Relaxed structures from a DFT study of C substituting for Si at the coincidence interface of B20 CoSi(001) with O-terminated α-quartz SiO2(0001)

They can include metastable forms and reference structures, such as a clean host or a free molecule. Learned potentials proposed many of the starting structures, and made any amorphous part.

A periodic cell (CCo81O84Si115), relaxed in r2SCAN with the first 53 atoms held:
281
Lattice="8.7644 0 0 -4.3822 17.5288 0 0.4487 0.4788 22.386" pbc="T T T"
Si 4.961 2.106 0.055
Si 5.24 7.024 0.192
Co 1.742 8.999 0.379
Si 0.798 11.449 0.407
Si 0.875 2.585 0.453
Si -3.545 15.672 0.505
Si 0.904 15.664 0.513
Co 1.72 0.313 0.612
Co 6.08 4.742 0.554
Co 1.71 4.808 0.555
Si 0.775 6.864 0.585
Co 6.117 9.206 0.722
Co 1.696 13.531 0.729
Co 6.09 0.322 0.773
Co -2.66 13.545 0.801
Si -0.496 4.602 1.247
Si 8.269 0.207 1.279
Si -0.508 8.976 1.32
Si 3.877 13.313 1.329
Si 3.868 0.141 1.441
Co 3.057 2.437 1.383
Si 3.843 4.599 1.356
Co -1.408 6.84 1.446
Co 3.075 6.915 1.446
Si 3.875 9.056 1.356
Co -1.292 11.284 1.366
Si -0.504 13.457 1.439
Co 7.423 2.461 1.516
Co 2.893 11.208 1.535
Co -1.381 15.606 1.588
Co 3.031 15.618 1.562
Si 5.923 9.866 20.24
Si 1.779 1.91 20.289
Si 1.935 6.838 20.293
Si 1.665 12.05 20.29
Si -2.712 14.77 20.303
Si 1.408 17.558 20.334
Si 5.902 5.007 20.362
O 5.599 11.293 20.96
O 2.257 5.487 21.055
O 2.32 0.68 21.152
O 5.605 1.396 21.216
O 0.958 2.953 21.24
O -2.026 13.551 21.185
O 5.63 6.295 21.336
O 5.339 15.816 21.296
O 1.158 16.252 21.252
O 1.503 8 21.426
O 6.083 8.739 21.401
O 1.635 10.843 21.438
O 1.351 13.187 21.415
O 6.093 3.86 21.544
Si -2.283 12.115 22.076
Co 0.833 1.565 2.686
Co 5.191 1.589 2.738
Si 1.704 3.8 2.687
Si 6.034 3.795 2.651
Co 0.836 5.946 2.709
Co 5.182 5.956 2.684
Si 1.688 8.203 2.693
Si 6.04 8.176 2.729
Co 0.758 10.288 2.697
Co 5.199 10.342 2.793
Si -2.731 12.515 2.783
Si 1.669 12.568 2.802
Co 5.156 14.707 2.79
Si -2.724 16.941 2.783
Si 1.688 16.938 2.816
Co 0.816 14.723 2.851
Si -1.333 5.955 3.524
Si 3.062 5.979 3.54
Si -1.351 10.361 3.548
Si 3.049 1.59 3.555
Si 7.44 1.587 3.566
Co -0.41 3.73 3.59
Co 3.929 3.72 3.598
Co -0.443 8.1 3.619
Co 3.938 8.12 3.636
Si 3.047 10.359 3.588
Si -1.341 14.735 3.647
Si 3.049 14.727 3.648
Co -0.451 12.485 3.683
Co 3.918 12.487 3.707
Co -0.445 16.875 3.704
Co 3.94 16.872 3.687
Co 1.731 0.277 4.931
Si 0.869 2.406 4.943
Si 5.255 2.411 4.925
Co 1.751 4.636 4.87
Co 6.124 4.633 4.853
Si 0.878 6.78 4.925
Si 5.252 6.769 4.918
Co 1.733 9.032 4.888
Co 6.106 9.026 4.899
Co 6.128 0.26 4.956
Si 0.866 11.17 4.972
Si 5.251 11.177 4.997
Co -2.643 13.412 4.952
Co 1.742 13.409 4.996
Si -3.534 15.553 5.022
Si 0.876 15.56 5.053
Si -0.502 4.6 5.72
Si 3.882 4.582 5.732
Si -0.526 8.982 5.745
Si 3.847 0.231 5.828
Si 8.252 0.216 5.808
Co 3.007 2.439 5.827
Co 7.395 2.468 5.784
Co -1.377 6.821 5.765
Co 3.013 6.826 5.798
Si 3.869 8.972 5.771
Si -0.482 13.388 5.829
Co -1.362 11.226 5.855
Co 2.979 11.214 5.858
Si 3.859 13.362 5.877
Co -1.372 15.635 5.861
Co 3.014 15.611 5.984
Co 0.757 1.542 7.096
Co 5.185 1.566 7.054
Si 1.686 3.741 7.117
Co 0.828 5.9 7.063
Co 5.198 5.905 7.058
Si 1.693 8.121 7.135
Si 6.059 8.139 7.096
Co 0.822 10.245 7.07
Co 5.167 10.275 7.113
Si 6.087 3.745 7.16
Si -2.705 12.528 7.171
Co 0.903 14.726 7.217
Co 5.217 14.708 7.154
Si -2.706 16.95 7.196
Si 1.623 17.036 7.248
Si 1.705 12.526 7.347
Si 7.376 1.569 7.943
Co 3.936 3.744 7.918
Si 3.042 5.939 7.929
Si 7.462 5.986 7.917
Co -0.448 8.084 7.935
Si 2.993 10.274 7.939
Si -1.345 14.712 7.891
C 2.645 15.312 7.881
Co -0.425 3.769 7.95
Co 3.9 8.058 8.041
Si -1.231 10.42 8.042
Co 3.941 12.427 8.037
Co -0.5 12.607 8.035
Si 3.14 1.605 8.07
Co 3.861 16.888 8.109
Co -0.475 16.884 8.168
Co 3.762 14.638 9.146
Co 1.646 0.358 9.216
Co 6.167 4.713 9.201
Co 6.138 9.037 9.169
Co 1.703 4.639 9.257
Si 5.304 6.787 9.324
Co -2.76 13.354 9.274
Si 0.828 6.787 9.42
Co 1.76 8.888 9.387
Co 1.718 16.064 9.354
Si 0.764 2.424 9.51
Co 0.657 11.048 9.46
Si 5.236 11.082 9.46
Si -3.054 15.675 9.493
Co 5.364 0.887 9.584
Co 1.773 13.171 9.636
Co 7.194 2.628 9.845
Co -0.359 14.615 9.829
Si 4.034 4.666 9.923
Si -0.515 9.089 10.001
Co 2.917 11.033 9.999
Co 3.048 2.52 10.101
Co -1.323 6.977 10.125
Si 4.015 9.001 10.149
Si -0.506 4.719 10.157
Co 2.982 6.663 10.223
Si 3.152 17.734 10.17
Si -0.879 12.505 10.378
Si 3.997 12.909 10.508
Si -0.927 17.693 10.469
Si 1.701 14.807 11.173
Si 5.655 2.133 11.375
Si 1.894 5.086 11.411
Si 1.565 9.963 11.416
O 4.037 8.045 11.582
O 3.775 17.674 11.713
O 0.198 4.931 11.879
O -1.256 12.108 11.946
O 0.181 14.995 11.899
O 4.235 2.747 12.002
O 7.124 6.787 11.984
O -1.18 17.148 12.022
O 4.336 12.907 12.118
O 0.108 9.909 12.223
O 2.581 14.8 12.555
O 6.499 1.883 12.773
O 2.508 4.508 12.802
O 2.468 9.69 12.773
Si -0.701 5.955 12.93
Si -0.494 16.03 12.978
Si 7.842 0.994 13.068
Si 3.596 8.578 13.077
Si -0.594 11.13 13.051
Si 3.62 3.464 13.339
Si 3.64 13.804 13.264
O 0.323 1.917 13.558
O 0.437 6.806 13.692
O 4.821 9.262 13.832
O 0.478 11.993 13.889
O -1.475 15.176 13.927
O 0.585 16.78 13.903
O 7.321 4.966 13.965
O 2.991 7.375 13.966
O -1.615 10.404 14.036
O 4.747 14.697 13.986
O 4.754 4.263 14.125
O 2.884 2.336 14.207
O 2.934 12.835 14.338
O 3.097 17.522 14.28
Si 1.396 2.025 14.78
Si 1.613 7.052 14.767
Si 6.009 9.629 14.848
Si 6.118 4.539 14.949
Si -2.676 14.627 14.861
Si 1.607 12.236 15.018
Si 1.728 17.068 15.007
O -2.419 13.12 15.415
O 1.442 0.604 15.518
O 6.553 8.265 15.531
O 6.532 3.187 15.714
O 1.835 5.733 15.651
O 1.213 8.304 15.702
O 1.991 10.838 15.718
O 1.042 3.211 15.818
O 2.066 15.71 15.804
O 5.603 0.714 16.002
O 5.831 5.741 15.985
O 5.507 10.648 15.995
O 1.055 13.287 16.122
O -2.9 15.558 16.147
Si 1.496 9.598 16.619
Si 5.879 12.103 16.599
Si 1.43 4.537 16.66
Si 6.111 7.181 16.655
Si -2.995 17.059 16.714
Si 6.008 2.082 16.778
Si 1.479 14.661 16.881
O 4.74 7.678 17.346
O 4.531 12.621 17.319
O 0.121 10.01 17.36
O 4.726 2.675 17.549
O 0.11 4.932 17.501
O 4.386 17.185 17.541
O 2.708 4.343 17.623
O 0.172 15.308 17.558
O -1.681 17.272 17.622
O 7.295 7.042 17.747
O 2.649 9.277 17.694
O -1.672 11.947 17.671
O 7.218 1.8 17.8
O 2.627 14.344 17.976
Si 3.824 8.456 18.421
Si -0.631 10.959 18.423
Si 3.794 3.56 18.528
Si -0.528 5.987 18.546
Si 3.784 13.367 18.538
Si -0.662 16.356 18.473
Si 8.183 0.762 18.58
O 0.703 1.542 19.129
O 0.352 17.43 19.125
O 4.729 9.519 19.236
O 0.456 11.844 19.24
O 4.745 4.627 19.324
O 0.654 6.784 19.285
O 4.903 14.185 19.342
O 3.197 7.4 19.451
O -1.44 10.005 19.451
O 3.048 12.271 19.499
O -1.509 15.442 19.491
O 3.05 2.629 19.583
O 7.302 5.185 19.599
O 2.915 17.574 19.728

A periodic cell (CCo81O84Si115), relaxed in r2SCAN with the first 53 atoms held:
281
Lattice="8.7644 0 0 -4.3822 17.5288 0 0.4487 0.4788 22.386" pbc="T T T"
Si 4.961 2.106 0.055
Si 5.24 7.024 0.192
Co 1.742 8.999 0.379
Si 0.798 11.449 0.407
Si 0.875 2.585 0.453
Si -3.545 15.672 0.505
Si 0.904 15.664 0.513
Co 1.72 0.313 0.612
Co 6.08 4.742 0.554
Co 1.71 4.808 0.555
Si 0.775 6.864 0.585
Co 6.117 9.206 0.722
Co 1.696 13.531 0.729
Co 6.09 0.322 0.773
Co -2.66 13.545 0.801
Si -0.496 4.602 1.247
Si 8.269 0.207 1.279
Si -0.508 8.976 1.32
Si 3.877 13.313 1.329
Si 3.868 0.141 1.441
Co 3.057 2.437 1.383
Si 3.843 4.599 1.356
Co -1.408 6.84 1.446
Co 3.075 6.915 1.446
Si 3.875 9.056 1.356
Co -1.292 11.284 1.366
Si -0.504 13.457 1.439
Co 7.423 2.461 1.516
Co 2.893 11.208 1.535
Co -1.381 15.606 1.588
Co 3.031 15.618 1.562
Si 5.923 9.866 20.24
Si 1.779 1.91 20.289
Si 1.935 6.838 20.293
Si 1.665 12.05 20.29
Si -2.712 14.77 20.303
Si 1.408 17.558 20.334
Si 5.902 5.007 20.362
O 5.599 11.293 20.96
O 2.257 5.487 21.055
O 2.32 0.68 21.152
O 5.605 1.396 21.216
O 0.958 2.953 21.24
O -2.026 13.551 21.185
O 5.63 6.295 21.336
O 5.339 15.816 21.296
O 1.158 16.252 21.252
O 1.503 8 21.426
O 6.083 8.739 21.401
O 1.635 10.843 21.438
O 1.351 13.187 21.415
O 6.093 3.86 21.544
Si -2.283 12.115 22.076
Co 0.835 1.568 2.685
Co 5.187 1.593 2.734
Si 1.706 3.799 2.692
Si 6.035 3.795 2.655
Co 0.838 5.944 2.712
Co 5.181 5.954 2.687
Si 1.688 8.2 2.695
Si 6.038 8.172 2.731
Co 0.756 10.286 2.696
Co 5.195 10.336 2.793
Si -2.734 12.512 2.78
Si 1.662 12.567 2.795
Co 0.805 14.725 2.845
Co 5.153 14.709 2.784
Si -2.722 16.944 2.784
Si 1.684 16.941 2.812
Si -1.331 5.951 3.527
Si 3.063 5.979 3.545
Si -1.355 10.352 3.544
Si 3.048 1.589 3.559
Si 7.441 1.592 3.566
Co -0.407 3.727 3.598
Co 3.93 3.718 3.604
Co -0.443 8.094 3.62
Co 3.937 8.118 3.643
Si 3.042 10.355 3.59
Si -1.35 14.735 3.65
Si 3.043 14.735 3.638
Co -0.457 12.483 3.677
Co 3.913 12.48 3.695
Co -0.452 16.871 3.705
Co 3.943 16.885 3.676
Co 1.728 0.275 4.938
Co 6.128 0.271 4.934
Si 5.253 2.406 4.936
Co 1.754 4.635 4.879
Co 6.126 4.631 4.86
Si 0.882 6.779 4.934
Si 5.252 6.766 4.926
Co 1.734 9.032 4.892
Co 6.099 9.018 4.901
Co -2.656 13.409 4.948
Si 0.869 2.399 4.958
Si 0.861 11.165 4.968
Si 5.236 11.165 4.997
Co 1.732 13.407 4.974
Si -3.538 15.556 5.011
Si 0.868 15.566 5.047
Si -0.498 4.597 5.734
Si 3.886 4.58 5.742
Si -0.526 8.973 5.745
Si 3.847 0.216 5.834
Si 8.242 0.224 5.814
Co 3.006 2.43 5.834
Co 7.396 2.462 5.796
Co -1.377 6.813 5.771
Co 3.018 6.83 5.809
Si 3.863 8.98 5.784
Co -1.38 11.199 5.822
Si -0.509 13.373 5.82
Si 3.847 13.358 5.84
Co 2.975 11.226 5.87
Co -1.398 15.629 5.889
Co 3.001 15.616 5.894
Co 0.787 1.53 7.129
Co 5.19 1.532 7.056
Si 1.697 3.738 7.127
Co 0.842 5.905 7.075
Co 5.207 5.902 7.069
Si 1.712 8.136 7.149
Si 6.064 8.144 7.104
Co 0.826 10.243 7.068
Co 5.156 10.282 7.126
Co 5.144 14.67 7.134
Si 6.092 3.731 7.169
Si -2.71 12.511 7.17
Co 0.839 14.697 7.153
Si -2.751 16.898 7.223
Si 1.667 12.516 7.32
Si 1.672 16.963 7.267
Co 3.946 3.73 7.92
Si -1.291 5.984 7.928
Si 3.06 5.951 7.939
Co -0.439 8.081 7.933
Si -1.36 14.684 7.933
Si 7.368 1.555 7.957
Co -0.411 3.763 7.963
Si 2.995 10.343 8.005
Si -1.232 10.41 8.025
Co -0.505 12.524 7.965
Co 3.848 16.933 8.047
Si 3.137 1.577 8.066
Co 3.918 8.085 8.07
Co 3.914 12.506 8.079
Si 3.021 14.736 8.083
Co -0.436 16.893 8.121
Co 6.186 4.7 9.212
Co 6.167 9.054 9.175
Co -2.627 13.326 9.248
Co 1.684 0.259 9.271
Co 1.735 4.636 9.265
Si 5.324 6.789 9.333
Si 0.857 6.812 9.424
Co 1.805 8.926 9.404
Co 0.765 11.113 9.428
Si 5.321 11.158 9.436
Co 1.735 16.06 9.449
Si 0.809 2.4 9.507
Co 1.749 13.419 9.536
Co 5.434 0.873 9.574
Co 4.992 15.509 9.571
Co 7.258 2.611 9.874
Si 4.048 4.66 9.921
C -2.131 16.099 9.914
Si -0.467 9.119 9.983
Co -0.615 15.095 9.966
Co 3.081 2.475 10.087
Co -1.296 6.991 10.121
Co 3.048 11.156 10.077
Si -0.474 4.724 10.156
Co 3.007 6.684 10.223
Si 4.056 9.066 10.164
Si 3.253 17.671 10.186
Si -0.703 12.657 10.316
Si 4.056 13.414 10.255
Si -0.815 17.599 10.528
Si 1.587 14.81 11.272
Si 5.692 2.132 11.381
Si 1.915 5.118 11.414
Si 1.599 10.011 11.387
O 4.062 8.084 11.584
O 4.135 12.86 11.843
O 3.831 17.684 11.752
O 0.225 4.953 11.883
O -1.121 12.225 11.878
O 4.268 2.749 11.995
O 7.148 6.81 11.979
O 0.114 15.032 12.042
O 0.115 9.949 12.159
O -1.052 17.324 12.164
O 2.54 14.77 12.607
O 6.528 1.881 12.784
O 2.542 4.522 12.789
O 2.471 9.728 12.765
Si -0.678 5.977 12.926
Si -0.566 11.186 12.989
Si 7.887 1.019 13.09
Si 3.6 8.615 13.074
Si 3.64 13.707 13.14
Si -0.472 16.139 13.108
Si 3.656 3.481 13.328
O 0.358 1.966 13.56
O 0.453 6.834 13.692
O 4.812 9.303 13.843
O 4.862 14.519 13.767
O -1.649 10.477 13.926
O 0.51 11.979 13.886
O 7.352 4.984 13.962
O 2.998 7.409 13.959
O 0.67 16.803 14.007
O 4.792 4.286 14.104
O -1.482 15.346 14.069
O 2.92 2.373 14.221
O 3.014 12.724 14.252
O 3.174 17.562 14.326
Si 1.43 2.06 14.784
Si 1.628 7.076 14.767
Si 6.032 9.689 14.81
Si -2.718 14.652 14.839
Si 6.14 4.584 14.944
Si 1.667 12.223 14.984
Si 1.822 17.11 15.084
O 1.481 0.638 15.515
O 6.585 8.337 15.518
O -2.376 13.195 15.471
O 1.859 5.755 15.647
O 6.548 3.253 15.749
O 1.219 8.32 15.708
O 2.019 10.844 15.735
O 1.062 3.237 15.828
O 5.842 5.814 15.944
O 2.167 15.761 15.888
O 5.553 10.708 15.965
O 5.686 0.76 16.063
O 1.155 13.329 16.05
O -3.178 15.588 16.059
Si 6.123 7.246 16.632
Si 1.496 9.612 16.629
Si 5.898 12.148 16.612
Si 1.428 4.572 16.662
Si -3.064 17.068 16.678
Si 6.02 2.155 16.816
Si 1.52 14.673 16.884
O 4.741 7.729 17.318
O 0.11 10.034 17.345
O 4.528 12.628 17.32
O 4.692 2.718 17.527
O 0.091 4.979 17.47
O 0.179 15.287 17.533
O 4.326 17.284 17.498
O -1.727 17.161 17.578
O 2.68 4.387 17.661
O 7.288 7.086 17.745
O 2.627 9.286 17.724
O -1.673 11.973 17.701
O 7.195 1.917 17.891
O 2.612 14.327 18.023
Si 3.819 8.463 18.421
Si -0.634 10.968 18.427
Si 3.774 3.584 18.536
Si -0.54 6.017 18.535
Si -0.663 16.325 18.457
Si 8.16 0.822 18.59
Si 3.785 13.356 18.553
O 0.711 1.55 19.129
O 0.341 17.41 19.119
O 4.725 9.52 19.243
O 0.462 11.845 19.237
O 4.737 4.636 19.334
O 0.649 6.791 19.288
O 4.906 14.184 19.343
O 3.2 7.39 19.441
O -1.44 10.004 19.45
O 3.059 12.253 19.513
O -1.493 15.419 19.496
O 3.051 2.629 19.583
O 7.29 5.202 19.581
O 2.91 17.588 19.722

A periodic cell (CCo81O84Si115), relaxed in r2SCAN with the first 53 atoms held:
281
Lattice="8.7644 0 0 -4.3822 17.5288 0 0.4487 0.4788 22.386" pbc="T T T"
Si 4.961 2.106 0.055
Si 5.24 7.024 0.192
Co 1.742 8.999 0.379
Si 0.798 11.449 0.407
Si 0.875 2.585 0.453
Si -3.545 15.672 0.505
Si 0.904 15.664 0.513
Co 1.72 0.313 0.612
Co 6.08 4.742 0.554
Co 1.71 4.808 0.555
Si 0.775 6.864 0.585
Co 6.117 9.206 0.722
Co 1.696 13.531 0.729
Co 6.09 0.322 0.773
Co -2.66 13.545 0.801
Si -0.496 4.602 1.247
Si 8.269 0.207 1.279
Si -0.508 8.976 1.32
Si 3.877 13.313 1.329
Si 3.868 0.141 1.441
Co 3.057 2.437 1.383
Si 3.843 4.599 1.356
Co -1.408 6.84 1.446
Co 3.075 6.915 1.446
Si 3.875 9.056 1.356
Co -1.292 11.284 1.366
Si -0.504 13.457 1.439
Co 7.423 2.461 1.516
Co 2.893 11.208 1.535
Co -1.381 15.606 1.588
Co 3.031 15.618 1.562
Si 5.923 9.866 20.24
Si 1.779 1.91 20.289
Si 1.935 6.838 20.293
Si 1.665 12.05 20.29
Si -2.712 14.77 20.303
Si 1.408 17.558 20.334
Si 5.902 5.007 20.362
O 5.599 11.293 20.96
O 2.257 5.487 21.055
O 2.32 0.68 21.152
O 5.605 1.396 21.216
O 0.958 2.953 21.24
O -2.026 13.551 21.185
O 5.63 6.295 21.336
O 5.339 15.816 21.296
O 1.158 16.252 21.252
O 1.503 8 21.426
O 6.083 8.739 21.401
O 1.635 10.843 21.438
O 1.351 13.187 21.415
O 6.093 3.86 21.544
Si -2.283 12.115 22.076
Co 0.837 1.568 2.684
Co 5.192 1.594 2.732
Si 1.706 3.802 2.69
Si 6.036 3.797 2.654
Co 0.834 5.945 2.712
Co 5.18 5.955 2.689
Si 1.686 8.2 2.698
Si 6.035 8.173 2.733
Co 0.752 10.285 2.701
Co 5.193 10.336 2.797
Si -2.737 12.511 2.781
Si 1.658 12.563 2.795
Co 0.81 14.724 2.841
Co 5.154 14.71 2.782
Si -2.72 16.945 2.779
Si 1.691 16.942 2.809
Si -1.335 5.955 3.529
Si 3.061 5.98 3.544
Si 3.054 1.592 3.554
Si 7.445 1.593 3.565
Co -0.407 3.731 3.597
Co 3.932 3.719 3.602
Co -0.448 8.099 3.626
Co 3.933 8.119 3.646
Si -1.361 10.356 3.55
Si 3.04 10.354 3.59
Si -1.348 14.729 3.642
Si 3.045 14.731 3.636
Co -0.464 12.48 3.678
Co 3.91 12.478 3.691
Co -0.443 16.876 3.692
Co 3.947 16.885 3.673
Co 1.743 0.281 4.928
Co 6.146 0.266 4.936
Si 0.874 2.405 4.947
Si 5.26 2.404 4.932
Co 1.75 4.638 4.875
Co 6.124 4.633 4.859
Si 0.87 6.779 4.934
Si 5.246 6.769 4.929
Co 1.725 9.035 4.899
Co 6.096 9.021 4.904
Si 0.845 11.16 4.971
Si 5.237 11.17 5.007
Co -2.661 13.404 4.951
Co 1.731 13.399 4.974
Si -3.527 15.56 4.999
Si 0.882 15.569 5.03
Si -0.505 4.598 5.731
Si 3.884 4.579 5.737
Si 3.874 0.224 5.814
Si 8.259 0.216 5.812
Co 3.016 2.43 5.83
Co 7.398 2.462 5.795
Co -1.39 6.822 5.78
Co 3.005 6.824 5.81
Si -0.545 8.981 5.755
Si 3.861 8.975 5.79
Si -0.527 13.377 5.818
Si 3.859 13.353 5.838
Co -1.381 15.646 5.841
Co -1.392 11.223 5.858
Co 2.975 11.221 5.866
Co 3.014 15.623 5.889
Co 0.782 1.536 7.1
Co 5.211 1.517 7.053
Si 1.691 3.732 7.118
Co 0.825 5.898 7.074
Co 5.199 5.9 7.07
Si 1.676 8.128 7.134
Si 6.045 8.165 7.13
Co 0.787 10.245 7.08
Co 5.138 10.292 7.124
Co 0.825 14.695 7.129
Co 5.164 14.704 7.127
Si 6.087 3.728 7.164
Si -2.689 16.949 7.2
Si -2.741 12.517 7.251
Si 1.638 12.491 7.25
Si 1.705 16.954 7.311
Co 3.942 3.722 7.914
Si 3.04 5.922 7.932
Si 7.456 5.981 7.925
Co -0.482 8.094 7.944
Si -1.368 14.782 7.88
Si 7.389 1.555 7.962
Co -0.416 3.755 7.961
Co 3.888 8.052 8.049
Si 2.98 10.329 7.973
Co -0.537 12.577 8.02
Si 3.011 14.694 8.011
Si 3.159 1.57 8.066
Si -1.289 10.45 8.073
Co 3.895 12.551 8.069
Co -0.413 16.873 8.133
Co 3.913 16.902 8.094
Co 1.69 0.293 9.245
Co 6.168 4.696 9.207
Co 6.089 9.113 9.245
Co 1.705 4.614 9.262
Si 5.301 6.776 9.324
Co -2.569 13.545 9.291
Si 0.822 6.787 9.408
Co 1.761 8.9 9.373
Co 0.729 11.091 9.448
Co 1.594 13.291 9.379
Co 1.813 15.962 9.435
Si 0.806 2.376 9.514
Si -3.422 15.627 9.456
Co 5.435 0.865 9.554
Co -0.207 14.741 9.714
Co 7.247 2.608 9.875
Si 4.032 4.632 9.921
Si -0.505 9.102 9.989
Co 3.109 11.128 10.013
Co 3.809 13.986 10.031
Co 3.093 2.463 10.098
Co -1.331 6.983 10.118
C 4.967 10.416 10.082
Si -0.501 4.714 10.152
Co 2.966 6.628 10.219
Si 3.899 8.896 10.173
Si 3.188 17.696 10.168
Si -0.733 12.676 10.389
Si -0.812 17.496 10.409
Si 5.113 12.176 10.636
Si 1.674 14.713 11.244
Si 5.629 2.108 11.347
Si 1.553 10.037 11.342
Si 1.879 5.07 11.411
O 3.989 7.996 11.616
O 3.788 17.668 11.726
O 0.193 4.945 11.888
O -1.101 12.191 11.942
O 3.144 14.223 11.916
O -0.949 16.753 11.892
O 4.214 2.696 12.005
O 7.108 6.798 11.973
O 0.113 9.899 12.194
O 4.835 12.254 12.29
O 0.848 14.933 12.641
O 6.511 1.916 12.731
O 2.501 9.789 12.686
O 2.516 4.502 12.794
Si -0.726 5.965 12.925
Si -0.572 11.12 13.035
Si 7.834 1.012 13.059
Si 3.549 8.62 13.074
Si 3.964 13.378 13.067
Si -0.295 15.97 13.152
Si 3.615 3.445 13.333
O 0.308 1.935 13.562
O 0.378 6.822 13.725
O 4.905 14.457 13.779
O 7.295 4.961 13.941
O 4.771 9.263 13.864
O -1.677 10.415 13.94
O 0.484 11.905 13.95
O 2.906 7.443 13.961
O -1.364 15.138 14.022
O 4.75 4.232 14.129
O 2.975 12.717 14.144
O 0.431 17.05 14.103
O 2.868 2.33 14.205
O 3.049 17.549 14.265
Si 1.381 2.045 14.783
Si 1.559 7.084 14.785
Si 5.996 9.646 14.823
Si -2.644 14.583 14.825
Si 6.107 4.556 14.947
Si 1.691 12.197 14.969
Si 1.711 17.162 15.084
O 1.421 0.635 15.529
O 6.561 8.294 15.517
O -2.36 13.129 15.486
O 1.827 5.768 15.661
O 1.163 8.33 15.727
O 2.083 10.825 15.723
O 1.039 3.245 15.808
O 6.557 3.241 15.755
O 2.045 15.755 15.789
O 5.809 5.781 15.953
O 5.534 10.665 15.989
O -3.091 15.575 16.006
O 1.204 13.291 16.057
O 5.703 0.765 16.156
Si 6.106 7.211 16.638
Si 1.502 9.622 16.628
Si 5.884 12.106 16.631
Si 1.42 4.564 16.66
Si -3.049 17.039 16.672
Si 6.055 2.17 16.86
Si 1.515 14.669 16.854
O 4.734 7.708 17.331
O 0.124 10.078 17.336
O 4.513 12.62 17.307
O 0.093 4.952 17.491
O 0.18 15.25 17.548
O 4.345 17.221 17.516
O 4.738 2.739 17.58
O 2.688 4.366 17.636
O -1.705 17.153 17.558
O 7.283 7.057 17.739
O 2.622 9.272 17.727
O -1.706 11.954 17.739
O 7.257 1.923 17.899
O 2.651 14.382 17.969
Si 3.819 8.459 18.426
Si -0.637 10.966 18.442
Si 3.776 3.597 18.548
Si -0.538 6.003 18.541
Si 3.783 13.378 18.532
Si -0.655 16.313 18.453
Si 8.184 0.788 18.589
O 0.737 1.515 19.122
O 0.347 17.401 19.115
O 4.726 9.523 19.238
O 4.72 4.665 19.344
O 0.649 6.789 19.285
O 0.447 11.85 19.255
O 4.911 14.184 19.334
O 3.203 7.393 19.453
O -1.432 9.984 19.456
O 3.039 12.283 19.488
O -1.497 15.425 19.497
O 3.048 2.643 19.591
O 7.293 5.191 19.588
O 2.911 17.582 19.721
